Relaxed point defects in Y5Si4 (P41212)

Each is one defect in a periodic cell, named by the atoms that it adds and removes. Nearby atoms may have rearranged, and its site needn't be the most stable one. Unless it was free, the lattice is the bulk crystal's, which may come from another functional.

One Y vacancy (Si32Y39, net moment 3.9 μB), relaxed in r2SCAN:
71
Lattice="7.6814 7.6814 0 -7.6814 7.6814 0 0 0 14.2526" pbc="T T T"
Y 1.421 9.103 0
Y 3.915 6.641 0.618
Y -3.878 6.753 0.629
Si 1.588 12.034 0.848
Si 1.62 4.474 0.886
Si -1.554 8.906 0.876
Si 6.008 8.856 0.945
Y -3.87 10.441 1.71
Y -0.005 14.415 1.7
Y -0.095 6.656 1.773
Y 3.913 10.517 1.794
Si -2.27 12.728 2.64
Si -2.311 5.093 2.682
Si 2.233 8.196 2.706
Y 0.001 2.811 2.812
Si -5.419 8.184 2.763
Y -0.067 10.502 2.912
Y -5.256 5.278 3.542
Y 2.435 5.262 3.57
Y -2.815 7.754 4.192
Y 4.894 7.752 4.151
Si -0.497 5.426 4.418
Si -5.065 9.994 4.393
Si 2.608 9.988 4.407
Si -0.513 13.133 4.373
Y -2.792 3.742 5.311
Y -2.79 11.44 5.31
Y -6.662 7.785 5.361
Y 1.036 7.779 5.367
Si -1.255 1.525 6.296
Si -4.345 6.077 6.262
Si 3.35 6.088 6.266
Si -1.24 9.22 6.27
Y 1.03 3.764 6.484
Y 1.023 11.455 6.48
Y -1.423 6.258 7.126
Y 6.258 6.258 7.126
Y -3.918 8.712 7.768
Y 3.773 8.704 7.773
Si -1.604 3.336 7.991
Si -6.157 6.427 7.956
Si 1.538 6.442 7.983
Si -1.593 11.031 7.987
Y 0.104 1.019 8.892
Y -3.939 4.889 8.941
Y 3.758 4.892 8.943
Y 0.098 8.717 8.885
Si -2.255 7.185 9.834
Si 2.307 10.289 9.845
Si 2.313 2.616 9.86
Si 5.452 7.169 9.88
Y 0.072 4.866 10.06
Y 0.07 12.575 10.102
Y -2.403 2.425 10.711
Y -2.419 10.116 10.682
Y 2.821 7.614 11.341
Y -4.87 7.683 11.441
Si 0.502 2.262 11.489
Si 0.515 9.914 11.546
Si -2.589 5.37 11.57
Si 5.046 5.412 11.613
Y 2.76 3.811 12.543
Y -1.025 7.586 12.48
Y 2.835 11.594 12.459
Y 6.733 7.676 12.552
Si 1.175 13.69 13.307
Si 1.224 6.127 13.377
Si -3.207 9.302 13.367
Si 4.352 9.269 13.405
Y -0.928 3.804 13.624
Y -1.04 11.596 13.634

One Si vacancy (Si31Y40, net moment 6.6 μB), relaxed in r2SCAN:
71
Lattice="7.6814 7.6814 0 -7.6814 7.6814 0 0 0 14.2526" pbc="T T T"
Y -6.252 9.102 0
Y 1.437 9.197 0.013
Y -3.725 6.649 0.602
Y 3.925 6.698 0.666
Si -1.478 8.895 0.808
Si 6.127 8.886 0.879
Si 1.606 12.046 0.863
Si 1.569 4.215 0.954
Y -0.027 6.568 1.666
Y -3.719 10.425 1.814
Y 3.941 10.485 1.807
Y -0.081 14.318 1.769
Si -2.272 5.066 2.691
Si -5.407 8.145 2.708
Si 2.248 8.169 2.676
Si -2.292 12.734 2.685
Y -0.062 10.498 2.92
Y -0.065 2.764 2.97
Y 2.436 5.248 3.534
Y -5.247 5.253 3.568
Y -2.791 7.735 4.191
Y 4.87 7.744 4.184
Si -0.489 5.44 4.393
Si -5.046 9.952 4.447
Si 2.611 9.982 4.423
Si -0.497 13.111 4.43
Y -2.798 3.749 5.31
Y 1.031 7.779 5.341
Y -2.783 11.416 5.319
Y -6.64 7.76 5.371
Si 3.339 6.079 6.248
Si -1.227 1.54 6.257
Si -4.336 6.09 6.265
Si -1.233 9.213 6.293
Y 1.021 3.774 6.462
Y 1.023 11.457 6.505
Y -1.428 6.278 7.099
Y 6.252 6.264 7.136
Y 3.765 8.714 7.74
Y -3.918 8.717 7.771
Si 1.539 6.458 7.926
Si -1.603 3.343 7.963
Si -6.155 6.453 7.991
Si -1.615 11.032 8.011
Y 0.094 1.053 8.893
Y -3.928 4.901 8.922
Y 0.09 8.715 8.902
Y 3.713 4.902 8.96
Si -2.245 7.188 9.828
Si 5.414 7.205 9.828
Si 2.288 10.322 9.8
Si 2.296 2.617 9.886
Y 0.031 4.851 9.959
Y 0.044 12.563 10.068
Y -2.446 10.127 10.724
Y 5.234 10.106 10.669
Y -4.858 7.62 11.328
Y 2.799 7.693 11.278
Si -2.594 5.396 11.544
Si 0.477 2.268 11.563
Si 5.011 5.401 11.593
Si 0.499 9.942 11.554
Y 2.809 11.636 12.438
Y 2.65 4.073 12.507
Y -0.924 7.534 12.463
Y 6.623 7.598 12.499
Si -3.331 9.28 13.381
Si 4.329 9.284 13.381
Si 1.227 13.832 13.387
Y -1.036 11.606 13.63
Y -1.083 3.852 13.656
